Relaxed structures: P-3m1 Ta2C(01-11) on Pm-3m NbO(100)

3 cells of Ta2C(01-11) on 3 of NbO(100), with [11-2-3] along [011]; the film is strained by +3.6% and −2.0% in the plane and −0.6% along its normal. The learned potential PET-MAD placed the film on the substrate, for up to three pairs of terminations. DFT then relaxed up to 6 Å on each side of the interface, with the rest of the substrate held and the rest of the film rigid, and the same atoms of each slab alone.

The interface (15 C, 27 Nb, 27 O and 30 Ta atoms), relaxed in r2SCAN+rVV10:
99
Lattice="4.2084 4.2084 0 -8.4168 4.2084 0 0 0 35.84" pbc="T T F"
O -4.215 2.11 6.721
O -0.007 2.11 6.721
O -6.321 4.214 6.719
O -2.112 4.214 6.719
O 2.096 4.214 6.719
O -4.215 6.318 6.721
Nb -2.105 2.116 6.849
Nb 2.103 2.116 6.849
Nb -2.105 6.325 6.849
Nb -4.213 2.11 8.742
Nb -0.005 2.11 8.742
Nb -6.315 4.202 8.742
Nb -2.107 4.202 8.742
Nb 2.101 4.202 8.742
Nb -4.213 6.319 8.742
O -0.004 0.006 8.911
O -4.212 4.214 8.911
O -0.004 4.214 8.911
O -4.213 2.107 10.936
O -0.005 2.107 10.936
O -6.324 4.215 10.935
O -2.115 4.215 10.935
O 2.093 4.215 10.935
O -4.213 6.315 10.936
Nb -2.107 2.11 11.008
Nb 2.101 2.11 11.008
Nb -2.107 6.318 11.008
Nb -0.008 2.106 13.031
Nb -6.318 4.22 13.028
Nb -2.114 4.189 13.049
Nb 2.104 4.229 13.04
Nb -4.205 6.315 13.046
Nb -0.012 6.309 13.033
O -0.001 0.003 13.055
O -4.215 4.209 13.054
O -0.007 4.208 13.07
O -4.222 2.113 15.086
O 0.003 2.091 15.084
Nb 2.142 2.157 15.149
O -6.295 4.217 15.089
O 2.142 4.23 15.141
Nb -2.134 6.274 15.148
Nb -2.119 2.11 15.16
O -2.188 4.192 15.158
O -4.204 6.341 15.168
O -0.044 4.201 16.838
Nb 0.2 2.206 17.225
Nb -6.339 4.296 17.181
O 0.031 0.048 17.26
O -4.241 4.142 17.3
Nb -0.363 6.193 17.26
Nb 2.086 4.418 17.371
Nb -4.126 6.306 17.37
Nb -2.111 3.891 17.464
Ta 2.142 2.648 19.541
Ta -4.741 4.146 19.534
C -2.695 3.498 19.648
C 2.748 4.779 19.632
C -4.172 6.261 19.618
Ta 0.798 5.628 19.678
Ta -7.818 4.156 19.8
Ta -2.087 5.613 19.802
Ta -0.767 2.66 19.887
Ta -2.93 3.382 21.846
Ta -4.333 6.145 21.82
Ta 2.671 4.722 21.862
C -0.893 2.621 22.042
C -7.896 4.04 21.992
C -2.287 5.467 22.002
Ta 1.166 1.935 22.185
Ta -5.847 3.349 22.173
Ta -0.237 4.733 22.202
Ta -1.083 2.542 24.191
Ta -2.486 5.348 24.191
Ta -3.889 8.153 24.191
C 0.968 1.84 24.36
C -6.046 3.243 24.36
C -0.435 4.646 24.36
Ta -3.995 2.545 24.529
Ta 1.617 3.948 24.529
Ta -5.397 5.351 24.529
Ta 0.767 1.77 26.552
Ta -6.247 3.172 26.552
Ta -0.635 4.575 26.552
C -4.186 2.457 26.716
C 1.425 3.86 26.716
C -5.589 5.263 26.716
Ta -2.134 1.745 26.809
Ta -3.536 4.551 26.809
Ta -4.939 7.356 26.809
Ta -4.262 2.406 28.829
Ta 1.349 3.809 28.829
Ta -5.665 5.212 28.829
Ta -0.245 0.901 29.065
C -2.24 1.655 29.127
Ta -1.648 3.707 29.065
C -3.643 4.46 29.127
Ta -3.05 6.512 29.065
C -5.045 7.266 29.127

The strained slab of P-3m1 Ta2C(01-11) alone (15 C and 30 Ta atoms), relaxed in r2SCAN+rVV10:
45
Lattice="4.2084 4.2084 0 -8.4168 4.2084 0 0 0 23.04" pbc="T T F"
C -2.833 3.479 6.7
C 2.779 4.881 6.7
C -4.235 6.284 6.7
Ta 2.166 2.803 6.788
Ta -4.848 4.206 6.788
Ta 0.763 5.609 6.788
Ta -0.829 2.734 7.036
Ta -7.843 4.137 7.036
Ta -2.232 5.54 7.036
Ta -2.989 3.356 9.025
Ta 2.622 4.759 9.025
Ta -4.392 6.162 9.025
C -0.939 2.667 9.175
C -7.953 4.07 9.175
C -2.341 5.473 9.175
Ta 1.124 1.969 9.351
Ta -5.89 3.372 9.351
Ta -0.279 4.775 9.351
Ta -1.127 2.57 11.353
Ta -2.529 5.376 11.353
Ta -3.932 8.181 11.353
C 0.924 1.869 11.522
C -6.09 3.271 11.522
C -0.478 4.674 11.522
Ta -4.038 2.574 11.691
Ta 1.573 3.976 11.691
Ta -5.441 5.379 11.691
Ta 0.724 1.798 13.714
Ta -6.29 3.201 13.714
Ta -0.679 4.604 13.714
C -4.229 2.486 13.877
C 1.382 3.889 13.877
C -5.632 5.291 13.877
Ta -2.177 1.773 13.971
Ta -3.58 4.579 13.971
Ta -4.982 7.385 13.971
Ta -4.305 2.434 15.991
Ta 1.306 3.837 15.991
Ta -5.708 5.24 15.991
Ta -0.288 0.929 16.227
Ta -1.691 3.735 16.227
Ta -3.094 6.541 16.227
C -2.283 1.683 16.289
C -3.686 4.489 16.289
C -5.089 7.294 16.289
